Relaxed surfaces of AgKSnMgO4 (P21/c)

Miller indices refer to the conventional cell with roughly a = 12.3 Å, b = 6.3 Å, c = 5.5 Å, beta = 90.3°. A slab's termination, or an adsorbate's site, needn't be the most stable one. Unless it was free, the lattice is the bulk crystal's, which may come from another functional.

A (101) slab (12 Ag, 12 K, 12 Mg, 48 O and 12 Sn atoms), relaxed in r2SCAN+rVV10:
96
Lattice="6.3089 0 0 0 13.4324 0 0 0 29.754" pbc="T T F"
O 3.994 13.133 7.901
O 0.787 13.208 7.915
K 5.538 8.35 8.099
K 2.352 8.545 8.205
Sn 5.567 12.005 8.387
Mg 2.354 12.061 8.401
O 0.728 10.59 8.511
O 0.845 6.202 8.605
O 4.02 10.535 8.631
Ag 3.951 1.633 8.725
O 3.923 6.304 8.703
Ag 0.798 1.644 8.755
Sn 2.403 5.039 9.12
Mg 5.506 5.019 9.156
O 3.902 3.659 9.343
O 0.826 3.625 9.438
O 2.389 12.052 10.408
O 5.5 12.057 10.438
Sn 3.898 10.715 10.731
Mg 0.831 10.757 10.746
K 0.785 7.4 11.016
O 2.4 9.378 11.043
K 3.962 7.285 11.128
O 5.481 9.396 11.125
Ag 2.376 0.538 11.175
Ag 5.515 0.564 11.229
O 2.325 5.163 11.18
O 5.562 5.16 11.204
Sn 0.739 3.789 11.543
Mg 3.978 3.773 11.539
O 2.336 2.49 11.939
O 5.533 2.497 11.954
O 3.973 10.948 12.82
O 0.773 10.959 12.821
Mg 2.326 9.684 13.232
Sn 5.574 9.658 13.233
O 0.841 4.043 13.63
K 2.353 6.251 13.593
O 0.744 8.293 13.583
O 3.996 8.3 13.631
Ag 0.794 12.865 13.625
Ag 3.937 12.884 13.647
O 3.896 4.048 13.678
K 5.51 6.116 13.652
Sn 2.419 2.684 14.031
Mg 5.477 2.66 14.038
O 0.824 1.372 14.435
O 3.919 1.368 14.445
O 2.39 9.875 15.309
O 5.485 9.871 15.319
Mg 0.832 8.583 15.716
Sn 3.89 8.559 15.723
O 2.313 2.943 16.123
K 0.799 5.127 16.102
O 2.413 7.195 16.076
O 5.468 7.2 16.124
Ag 2.372 11.791 16.107
Ag 5.515 11.81 16.129
O 5.565 2.95 16.171
K 3.956 4.993 16.162
Sn 0.735 1.585 16.521
Mg 3.983 1.559 16.522
O 2.336 0.295 16.934
O 5.536 0.284 16.934
O 0.776 8.746 17.801
O 3.973 8.753 17.815
Mg 2.331 7.47 18.215
Sn 5.57 7.454 18.211
Ag 0.794 10.679 18.525
O 0.827 1.847 18.629
K 2.347 3.958 18.626
O 0.747 6.083 18.55
O 3.984 6.08 18.574
Ag 3.933 10.705 18.579
O 3.909 1.865 18.711
K 5.524 3.843 18.738
Sn 2.411 0.528 19.023
Mg 5.478 0.486 19.008
O 0.809 12.619 19.316
O 3.92 12.624 19.346
O 5.483 7.618 20.316
O 2.406 7.584 20.411
Mg 0.803 6.224 20.598
Sn 3.906 6.204 20.634
Ag 2.358 9.61 21.029
Ag 5.511 9.599 20.999
O 2.289 0.708 21.123
O 2.386 4.939 21.051
O 5.464 5.041 21.149
O 5.581 0.654 21.243
Mg 3.955 12.615 21.354
Sn 0.742 12.671 21.367
K 3.957 2.698 21.549
K 0.771 2.894 21.655
O 5.521 11.468 21.839
O 2.315 11.543 21.853

A (100) slab (4 Ag, 4 K, 4 Mg, 16 O and 4 Sn atoms), relaxed in r2SCAN+rVV10:
32
Lattice="5.4521 0 0 0 6.3089 0 0 0 27.7617" pbc="T T F"
K 1.209 0.601 7.982
K 3.935 2.553 7.982
O 3.124 0.774 9.642
O 0.398 2.381 9.642
O 3.182 3.996 9.737
O 0.456 5.468 9.737
Mg 4.97 0.816 10.802
Mg 2.244 2.339 10.802
Sn 5.009 3.901 10.753
Sn 2.283 5.562 10.753
O 1.366 0.762 11.801
O 4.092 2.393 11.801
O 1.356 3.967 11.819
O 4.082 5.497 11.819
Ag 1.37 0.779 13.858
Ag 4.096 2.375 13.858
Ag 1.356 3.934 13.904
Ag 4.082 5.53 13.904
O 1.37 0.812 15.943
O 4.096 2.342 15.943
O 1.36 3.916 15.961
O 4.086 5.547 15.961
Sn 3.17 0.747 17.009
Sn 0.443 2.408 17.009
Mg 3.208 3.97 16.96
Mg 0.482 5.493 16.96
O 4.996 0.841 18.025
O 2.27 2.313 18.025
O 5.054 3.928 18.12
O 2.328 5.535 18.12
K 1.517 3.756 19.78
K 4.243 5.708 19.78

A (011) slab (12 Ag, 12 K, 12 Mg, 48 O and 12 Sn atoms), relaxed in r2SCAN+rVV10:
96
Lattice="8.3383 0 0 -0.0381 12.302 0 0 0 28.3168" pbc="T T F"
K 6.503 6.442 7.843
O 2.649 8.395 7.797
Mg 4.254 9.34 8.45
O 5.983 10.259 8.507
O 6.279 2.055 8.561
Ag 6.11 12.3 8.641
K 3.042 6.01 8.799
O 8.052 8.08 8.886
Mg 7.884 3.101 9.101
O 1.207 4.157 9.213
Sn 1.474 9.018 9.257
O 3.318 2.06 9.534
Ag 3.242 0.005 9.717
O 5.058 8.015 9.746
O 3.059 10.273 9.704
O 6.491 4.424 9.751
Sn 5.093 2.958 9.92
Sn 6.732 9.177 10.055
O 0.196 10.197 10.442
K 0.136 6.079 10.493
Ag 0.201 12.284 10.625
O 0.239 2.063 10.661
Sn 2.014 3.127 10.753
O 2.016 8.006 10.909
O 3.789 4.227 10.994
Mg 3.748 9.176 11.288
K 5.514 6.116 11.453
Ag 5.655 0 11.627
O 5.686 2.123 11.645
O 5.602 10.181 11.551
O 7.323 8.096 11.852
Mg 7.458 2.983 12.109
O 0.906 4.17 12.277
Mg 0.853 9.182 12.269
O 2.679 2.112 12.529
K 2.674 6.16 12.497
Ag 2.624 12.299 12.633
O 2.598 10.215 12.67
Mg 4.509 3.099 13.029
O 4.421 8.093 13.005
Sn 6.229 9.162 13.263
O 6.305 4.209 13.355
K 8.045 6.203 13.598
O 7.96 10.202 13.583
Ag 8.013 12.262 13.674
O 8.108 2.051 13.772
Sn 1.578 3.134 13.989
O 1.47 8.072 14.037
O 3.265 4.245 14.28
Sn 3.158 9.182 14.327
O 4.966 10.266 14.545
Ag 5.06 0.054 14.643
O 5.114 2.114 14.734
K 5.029 6.113 14.719
O 6.769 8.107 14.962
Sn 6.845 3.154 15.054
O 0.314 4.223 15.312
Mg 0.226 9.218 15.287
O 2.137 2.102 15.647
Ag 2.112 0.018 15.684
K 2.061 6.157 15.82
O 2.056 10.204 15.788
Mg 3.882 3.135 16.047
O 3.829 8.146 16.04
Mg 5.616 9.333 16.208
O 5.751 4.22 16.465
Ag 7.457 0.015 16.69
O 7.388 10.194 16.671
O 7.472 2.136 16.766
K 7.559 6.201 16.863
Mg 0.987 3.141 17.029
O 0.947 8.089 17.322
O 2.72 4.311 17.408
Sn 2.721 9.189 17.564
Ag 4.534 0.032 17.691
O 4.496 10.253 17.655
K 4.6 6.238 17.823
O 4.539 2.12 17.875
Sn 6.342 3.14 18.262
Sn 7.981 9.358 18.396
Ag 1.532 0.01 18.6
O 1.676 2.043 18.613
O 8.015 4.302 18.57
O 6.583 7.893 18.566
O 1.418 10.256 18.783
Sn 3.262 3.299 19.06
O 3.528 8.159 19.104
Mg 5.189 9.216 19.215
O 5.021 4.237 19.431
K 1.693 6.307 19.518
Ag 6.964 0.017 19.676
O 7.091 2.057 19.81
O 6.795 10.262 19.756
Mg 0.482 2.976 19.867
O 2.086 3.922 20.52
K 6.571 5.874 20.474

A (11-1) slab (12 Ag, 12 K, 12 Mg, 48 O and 12 Sn atoms), relaxed in r2SCAN+rVV10:
96
Lattice="8.3383 0 0 -3.6029 12.9892 0 0 0 27.6751" pbc="T T F"
K 4.883 6.487 7.792
O 2.725 2.196 7.921
O 6.001 4.326 7.867
Mg 4.375 3.27 8.149
Ag 2.593 0.241 8.644
O 3.147 4.742 8.785
O -0.193 2.463 8.886
Sn 1.574 3.447 8.999
K 1.962 7.001 8.984
O 3.898 9.068 9.082
O -1.112 11.21 9.128
Mg -2.823 10.285 9.376
Ag 8.039 0.549 9.649
Sn 6.827 3.879 9.628
O 0.3 4.992 9.603
O 5.088 2.789 9.935
K -0.857 7.242 10.194
O 0.97 9.21 10.166
O 4.288 11.554 10.192
Sn 2.72 10.253 10.252
Ag 5.071 0.814 10.517
O 5.72 5.371 10.709
Mg 3.862 4.258 10.818
O 2.119 3.15 10.903
Sn -0.357 10.688 10.945
O 1.448 11.746 10.947
O -2.044 9.514 11.058
K 4.472 7.58 11.243
Ag 2.112 1.158 11.499
O -0.886 3.473 11.661
Mg 0.931 4.572 11.794
O 2.698 5.744 11.766
O -1.496 12.113 12.033
O 3.274 9.859 12.136
Mg 4.998 11.109 12.117
Ag 7.452 1.498 12.409
K 1.441 7.904 12.429
O -0.335 6.054 12.613
Sn 6.32 4.891 12.675
O 4.512 3.824 12.771
O 0.236 10.252 12.963
Mg 2.098 11.414 13.051
O 3.845 12.509 13.078
K -1.542 8.299 13.343
Ag 4.49 1.802 13.352
O 5.055 6.348 13.596
O 1.518 4.166 13.748
Sn 3.252 5.238 13.676
O 0.861 12.795 13.927
Sn -0.873 11.723 13.999
O -2.676 10.613 14.079
Ag 1.493 2.171 14.323
K 3.921 8.662 14.332
O 6.872 4.452 14.597
Mg 0.281 5.547 14.624
O 2.143 6.709 14.712
O 1.47 0.148 14.904
Sn 4.397 12.071 15
O 2.714 10.908 15.062
K 0.938 9.057 15.246
Ag 6.868 2.474 15.266
O -0.895 7.102 15.539
O 3.876 4.848 15.642
Mg 5.72 5.853 15.558
O -0.319 11.217 15.909
Mg 1.448 12.389 15.881
O 6.868 0.499 16.015
Ag 3.87 2.814 16.176
K -2.093 9.382 16.432
O 4.423 7.447 16.617
O 0.931 5.216 16.728
Sn 2.736 6.273 16.73
O 3.863 0.822 16.772
Mg -1.483 12.704 16.857
O 4.998 11.59 16.966
Ag 0.911 3.158 17.158
Sn -0.341 6.708 17.423
O 6.429 5.407 17.483
O 1.409 7.751 17.509
K 3.236 9.72 17.481
O 0.894 1.183 17.74
Sn 7.493 0.093 18.047
Ag 6.282 3.423 18.026
O 2.08 11.97 18.072
Mg 5.202 6.676 18.299
O 3.491 5.752 18.547
O -1.519 7.893 18.593
Sn 4.409 0.525 18.677
K 0.417 9.96 18.691
O 6.175 1.509 18.789
O -0.768 12.219 18.89
Ag 3.39 3.731 19.031
Mg 1.607 0.702 19.526
O 3.257 1.777 19.755
O 4.716 12.635 19.808
K -2.504 10.475 19.883
